Relaxed crystal structures

GaCr3S6 (Imm2), relaxed in r2SCAN:
{"group": "Imm2", "cell": {"a": 7.045, "b": 21.164, "c": 9.961}, "sites": [["Ga", "2a", 0, 0, 0], ["Ga", "4d", 0, 0.3325, -0.006], ["Ga", "2b", 0, 0.5, 0.2478], ["Cr", "4d", 0, 0.0844, 0.6197], ["Cr", "4d", 0, 0.2552, 0.6124], ["Cr", "4d", 0, 0.4135, 0.6209], ["Cr", "4c", 0.2397, 0, 0.3741], ["Cr", "8e", 0.2447, 0.3322, 0.3746], ["S", "4d", 0, 0.0886, 0.8651], ["S", "4d", 0, 0.2443, 0.8617], ["S", "4d", 0, 0.4218, 0.8633], ["S", "4c", 0.2652, 0, 0.1319], ["S", "8e", 0.267, 0.3326, 0.1271], ["S", "4d", 0, 0.4116, 0.3793], ["S", "4c", 0.2673, 0.5, 0.1153], ["S", "4d", 0, 0.077, 0.3845], ["S", "4d", 0, 0.2573, 0.377], ["S", "8e", 0.268, 0.1657, 0.11]]}

NaMnCr3S6 (C2), relaxed in r2SCAN:
{"group": "C2", "cell": {"a": 6.128, "b": 10.605, "c": 6.408, "beta": 108.6}, "sites": [["Mn", "2a", 0, 0.3333, 0], ["Na", "2a", 0, 0.665, 0], ["Cr", "2b", 0, 0.1669, 0.5], ["Cr", "2b", 0, 0.4991, 0.5], ["Cr", "2b", 0, 0.8316, 0.5], ["S", "4c", 0.7574, 0.9929, 0.2829], ["S", "4c", 0.7719, 0.3338, 0.281], ["S", "4c", 0.7539, 0.6704, 0.2836]]}

MnCr2S4 (Pm), relaxed in r2SCAN:
{"group": "Pm", "cell": {"a": 7.103, "b": 7.12, "c": 9.963, "beta": 89.97}, "sites": [["Mn", "1a", 0, 0, 0], ["Mn", "1b", 0.2204, 0.5, 0.3557], ["Mn", "2c", 0.4989, 0.2473, 0.6292], ["Cr", "2c", -0.0065, 0.2479, 0.6241], ["Cr", "2c", 0.5014, 0.2545, 0.1204], ["Cr", "1a", 0.2417, 0, 0.3726], ["Cr", "1a", 0.7465, 0, 0.3698], ["Cr", "1b", 0.2456, 0.5, 0.8768], ["Cr", "1b", 0.7427, 0.5, 0.879], ["S", "2c", -0.0047, 0.2728, 0.8631], ["S", "1a", 0.272, 0, 0.1345], ["S", "1a", 0.724, 0, 0.134], ["S", "2c", 0.4874, 0.2374, 0.3733], ["S", "1b", 0.7542, 0.5, 0.6308], ["S", "1b", 0.2335, 0.5, 0.6238], ["S", "2c", -0.0028, 0.233, 0.3836], ["S", "1b", 0.2695, 0.5, 0.1156], ["S", "1b", 0.7269, 0.5, 0.1142], ["S", "2c", 0.494, 0.2702, 0.8761], ["S", "1a", 0.7567, 0, 0.614], ["S", "1a", 0.235, 0, 0.6171]]}

Cr3TiS6 (Cmc21), relaxed in r2SCAN:
{"group": "Cmc2_1", "cell": {"a": 10.36, "b": 6.025, "c": 11.41}, "sites": [["Ti", "4a", 0, 0.661, 0.378], ["Cr", "4a", 0, 0.6689, 0.1155], ["Cr", "8b", 0.3318, 0.6714, 0.1275], ["S", "4a", 0, 0.0137, 0.0102], ["S", "8b", 0.3323, -0.005, 0.0046], ["S", "4a", 0, 0.3457, 0.2391], ["S", "8b", 0.3394, 0.3334, 0.242]]}

Co2Cr9S16 (R3m), relaxed in r2SCAN:
{"group": "R3m", "cell": {"a": 6.999, "c": 34.299}, "sites": [["Co", "3a", 0, 0, 0.125], ["Co", "3a", 0, 0, 0.5002], ["Cr", "3a", 0, 0, -0.0002], ["Cr", "3a", 0, 0, 0.3073], ["Cr", "3a", 0, 0, 0.8138], ["Cr", "9b", 0.5033, 0.4967, 0.063], ["Cr", "9b", 0.5043, 0.4957, 0.5633], ["S", "3a", 0, 0, 0.9336], ["S", "9b", 0.1778, 0.8222, 0.022], ["S", "3a", 0, 0, 0.4337], ["S", "9b", 0.1768, 0.8232, 0.5227], ["S", "3a", 0, 0, 0.1911], ["S", "9b", 0.8226, 0.1774, 0.1036], ["S", "3a", 0, 0, 0.6924], ["S", "9b", 0.8239, 0.1761, 0.6024]]}

LiNiCr3S6 (R3), relaxed in r2SCAN:
{"group": "R3", "cell": {"a": 5.952, "c": 17.323}, "sites": [["Ni", "3a", 0, 0, 0], ["Li", "3a", 0, 0, 0.3353], ["Cr", "3a", 0, 0, 0.1727], ["Cr", "3a", 0, 0, 0.5034], ["Cr", "3a", 0, 0, 0.8252], ["S", "9b", 0.3188, -0.0051, 0.0887], ["S", "9b", 0.682, 0.004, 0.9123]]}

Co2In2Cr7S16 (R3m), relaxed in r2SCAN:
{"group": "R3m", "cell": {"a": 7.108, "c": 34.938}, "sites": [["In", "3a", 0, 0, 0], ["In", "3a", 0, 0, 0.501], ["Co", "3a", 0, 0, 0.1262], ["Co", "3a", 0, 0, 0.8128], ["Cr", "3a", 0, 0, 0.3092], ["Cr", "9b", 0.5058, 0.4942, 0.0646], ["Cr", "9b", 0.5064, 0.4936, 0.5635], ["S", "3a", 0, 0, 0.9304], ["S", "9b", 0.1854, 0.8146, 0.0245], ["S", "3a", 0, 0, 0.4314], ["S", "9b", 0.1901, 0.8099, 0.5218], ["S", "3a", 0, 0, 0.1913], ["S", "9b", 0.8186, 0.1814, 0.106], ["S", "3a", 0, 0, 0.6948], ["S", "9b", 0.8203, 0.1797, 0.6019]]}

Co2Al2Cr7S16 (R3m), relaxed in r2SCAN:
{"group": "R3m", "cell": {"a": 6.978, "c": 34.108}, "sites": [["Al", "3a", 0, 0, 0], ["Al", "3a", 0, 0, 0.5003], ["Co", "3a", 0, 0, 0.1254], ["Co", "3a", 0, 0, 0.812], ["Cr", "3a", 0, 0, 0.3061], ["Cr", "9b", 0.505, 0.495, 0.0628], ["Cr", "9b", 0.5059, 0.4941, 0.5641], ["S", "3a", 0, 0, 0.9338], ["S", "9b", 0.1775, 0.8225, 0.0217], ["S", "3a", 0, 0, 0.4339], ["S", "9b", 0.1811, 0.8189, 0.5207], ["S", "3a", 0, 0, 0.1914], ["S", "9b", 0.8189, 0.1811, 0.1049], ["S", "3a", 0, 0, 0.6919], ["S", "9b", 0.8279, 0.1721, 0.6021]]}

Co2In2Cr7S16 (R3m), relaxed in HSE06:
{"group": "R3m", "cell": {"a": 7.132, "c": 35.03}, "sites": [["In", "3a", 0, 0, 0], ["In", "3a", 0, 0, 0.501], ["Co", "3a", 0, 0, 0.1265], ["Co", "3a", 0, 0, 0.8127], ["Cr", "3a", 0, 0, 0.309], ["Cr", "9b", 0.5052, 0.4948, 0.0643], ["Cr", "9b", 0.5058, 0.4942, 0.5637], ["S", "3a", 0, 0, 0.9307], ["S", "9b", 0.1851, 0.8149, 0.0243], ["S", "3a", 0, 0, 0.4315], ["S", "9b", 0.1898, 0.8102, 0.5216], ["S", "3a", 0, 0, 0.1922], ["S", "9b", 0.8163, 0.1837, 0.1058], ["S", "3a", 0, 0, 0.6953], ["S", "9b", 0.8191, 0.1809, 0.6017]]}

Fe2In2Cr7S16 (R3m), relaxed in r2SCAN:
{"group": "R3m", "cell": {"a": 7.176, "c": 34.921}, "sites": [["In", "3a", 0, 0, 0], ["In", "3a", 0, 0, 0.5029], ["Fe", "3a", 0, 0, 0.1234], ["Fe", "3a", 0, 0, 0.811], ["Cr", "3a", 0, 0, 0.3081], ["Cr", "9b", 0.5041, 0.4959, 0.0631], ["Cr", "9b", 0.5064, 0.4936, 0.5632], ["S", "3a", 0, 0, 0.9301], ["S", "9b", 0.1864, 0.8136, 0.0234], ["S", "3a", 0, 0, 0.4313], ["S", "9b", 0.1862, 0.8138, 0.5229], ["S", "3a", 0, 0, 0.1904], ["S", "9b", 0.8259, 0.1741, 0.1026], ["S", "3a", 0, 0, 0.6941], ["S", "9b", 0.819, 0.181, 0.6015]]}

Fe2In2Cr7S16 (Pm), relaxed in r2SCAN:
{"group": "Pm", "cell": {"a": 7.141, "b": 7.167, "c": 10.133, "beta": 90.41}, "sites": [["Fe", "1a", 0, 0, 0], ["In", "1b", 0.011, 0.5, 0.2499], ["In", "1a", 0.5127, 0, 0.7433], ["Fe", "1b", 0.2218, 0.5, 0.839], ["Cr", "1b", 0.7602, 0.5, 0.8645], ["Cr", "2c", 0.0075, 0.2628, 0.6249], ["Cr", "2c", 0.5016, 0.2472, 0.1211], ["Cr", "1a", 0.2661, 0, 0.3643], ["Cr", "1a", 0.7407, 0, 0.3633], ["S", "2c", -0.0061, 0.258, 0.8599], ["S", "1a", 0.2718, 0, 0.1251], ["S", "1a", 0.7317, 0, 0.1251], ["S", "2c", 0.5035, 0.2287, 0.3541], ["S", "1b", 0.7781, 0.5, 0.6322], ["S", "1b", 0.237, 0.5, 0.6144], ["S", "2c", 0.0031, 0.2199, 0.3844], ["S", "1b", 0.2798, 0.5, 0.1013], ["S", "1b", 0.7273, 0.5, 0.106], ["S", "2c", 0.5004, 0.2818, 0.8805], ["S", "1a", 0.7868, 0, 0.6012], ["S", "1a", 0.2307, 0, 0.6045]]}
